Relaxed crystal structures

NbO2Cl (Ama2), relaxed in r2SCAN+rVV10:
{"group": "Ama2", "cell": {"a": 3.815, "b": 19.437, "c": 3.926}, "sites": [["Nb", "4b", 0.25, 0.0697, 0.05], ["O", "4b", 0.25, 0.0669, 0.5043], ["O", "4b", 0.25, 0.9569, 0.0022], ["Cl", "4b", 0.25, 0.1869, -0.009]]}

NbMoO5Cl (Cm), relaxed in r2SCAN+rVV10:
{"group": "Cm", "cell": {"a": 17.077, "b": 3.599, "c": 3.924, "beta": 104.28}, "sites": [["Nb", "2a", 0.0839, 0.5, 0.134], ["Mo", "2a", 0.9048, 0, 0.9959], ["O", "2a", 0.0895, 0.5, 0.5949], ["O", "2a", 0.0367, 0, 0.0415], ["O", "2a", 0.943, 0.5, 0.9633], ["O", "2a", 0.9139, 0, 0.4465], ["O", "2a", 0.8046, 0, 0.8253], ["Cl", "2a", 0.1985, 0, 0.2121]]}

NbMoO5Br (Cm), relaxed in r2SCAN+rVV10:
{"group": "Cm", "cell": {"a": 17.717, "b": 3.632, "c": 3.927, "beta": 103.67}, "sites": [["Nb", "2a", 0.0811, 0.5, 0.131], ["Mo", "2a", 0.9111, 0, 1.0011], ["O", "2a", 0.0849, 0.5, 0.5903], ["O", "2a", 0.0372, 0, 0.0409], ["O", "2a", 0.9464, 0.5, 0.9663], ["O", "2a", 0.9196, 0, 0.4504], ["O", "2a", 0.8147, 0, 0.8343], ["Br", "2a", 0.2002, 0, 0.2117]]}

NbO2Br (Cm), relaxed in r2SCAN+rVV10:
{"group": "Cm", "cell": {"a": 5.306, "b": 5.304, "c": 6.302, "beta": 114.03}, "sites": [["Nb", "2a", 0.03, 0, 0], ["O", "4b", 0.2275, 0.2535, 0.9279], ["Br", "2a", 0.2344, 0, 0.4214]]}

AgNbCl6 (R3), relaxed in r2SCAN+rVV10:
{"group": "R3", "cell": {"a": 6.346, "c": 17.243}, "sites": [["Nb", "3a", 0, 0, 0], ["Ag", "3a", 0, 0, 0.2017], ["Cl", "9b", 0.2947, -0.0231, 0.0754], ["Cl", "9b", 0.7205, 0.0428, 0.9171]]}

NaNbCl6 (R3), relaxed in r2SCAN+rVV10:
{"group": "R3", "cell": {"a": 6.59, "c": 16.805}, "sites": [["Nb", "3a", 0, 0, 0], ["Na", "3a", 0, 0, 0.3216], ["Cl", "9b", 0.2837, -0.017, 0.0815], ["Cl", "9b", 0.7202, 0.0237, 0.9176]]}

AgNbCl6 (P312), relaxed in r2SCAN+rVV10:
{"group": "P312", "cell": {"a": 6.198, "c": 5.773}, "sites": [["Ag", "1a", 0, 0, 0], ["Nb", "1d", "1/3", "2/3", 0.5], ["Cl", "6l", 0.0132, 0.3619, 0.2644]]}

AgNbCl6 (C2), relaxed in r2SCAN+rVV10:
{"group": "C2", "cell": {"a": 6.498, "b": 11.199, "c": 6.137, "beta": 111.74}, "sites": [["Nb", "2a", 0, 0.1667, 0], ["Ag", "2a", 0, 0.8366, 0], ["Cl", "4c", 0.234, 0.0194, 0.2519], ["Cl", "4c", 0.2228, 0.3166, 0.2491], ["Cl", "4c", 0.7764, 0.161, 0.2292]]}

AgNbCl6 (P1), relaxed in r2SCAN+rVV10:
{"group": "P1", "cell": {"a": 6.387, "b": 6.355, "c": 6.244, "alpha": 99.93, "beta": 101.66, "gamma": 119.44}, "sites": [["Nb", "1a", 0, 0, 0], ["Ag", "1a", 0.4455, 0.7703, 0.3302], ["Cl", "1a", 0.4035, 0.1329, 0.2671], ["Cl", "1a", 0.0322, 0.3564, 0.2583], ["Cl", "1a", 0.8072, 0.7586, 0.2445], ["Cl", "1a", 0.9476, 0.6376, 0.779], ["Cl", "1a", 0.5932, 0.8999, 0.7873], ["Cl", "1a", 0.2059, 0.2495, 0.7926]]}

AgNbCl6 (C2), relaxed in r2SCAN+rVV10:
{"group": "C2", "cell": {"a": 6.403, "b": 11.072, "c": 12.548, "beta": 112.38}, "sites": [["Nb", "4c", 0.9984, 0, 0.2296], ["Ag", "4c", 0.1386, 0.6675, 0.4043], ["Cl", "4c", 0.2779, 0.8693, 0.3651], ["Cl", "4c", 0.2142, 0.1669, 0.3656], ["Cl", "4c", 0.7995, 0.9775, 0.3581], ["Cl", "4c", 0.7569, 0.1514, 0.1305], ["Cl", "4c", 0.7973, 0.8448, 0.1182], ["Cl", "4c", 0.2421, 0.0241, 0.136]]}

AgNbBr3Cl3 (C2), relaxed in r2SCAN+rVV10:
{"group": "C2", "cell": {"a": 6.666, "b": 11.612, "c": 12.691, "beta": 111.27}, "sites": [["Nb", "4c", 0.9803, 0, 0.2203], ["Ag", "4c", 0.1086, 0.6686, 0.4008], ["Br", "4c", 0.2625, 0.8682, 0.3618], ["Br", "4c", 0.1913, 0.1731, 0.3631], ["Br", "4c", 0.7749, 0.978, 0.356], ["Cl", "4c", 0.7442, 0.1425, 0.1254], ["Cl", "4c", 0.8034, 0.8497, 0.1106], ["Cl", "4c", 0.2228, 0.0329, 0.1333]]}

AgNbCl6 (P312), relaxed in r2SCAN+rVV10:
{"group": "P312", "cell": {"a": 6.46, "c": 5.752}, "sites": [["Nb", "1a", 0, 0, 0], ["Ag", "1c", "1/3", "2/3", 0], ["Cl", "6l", 0.3022, 0.0087, 0.2416]]}
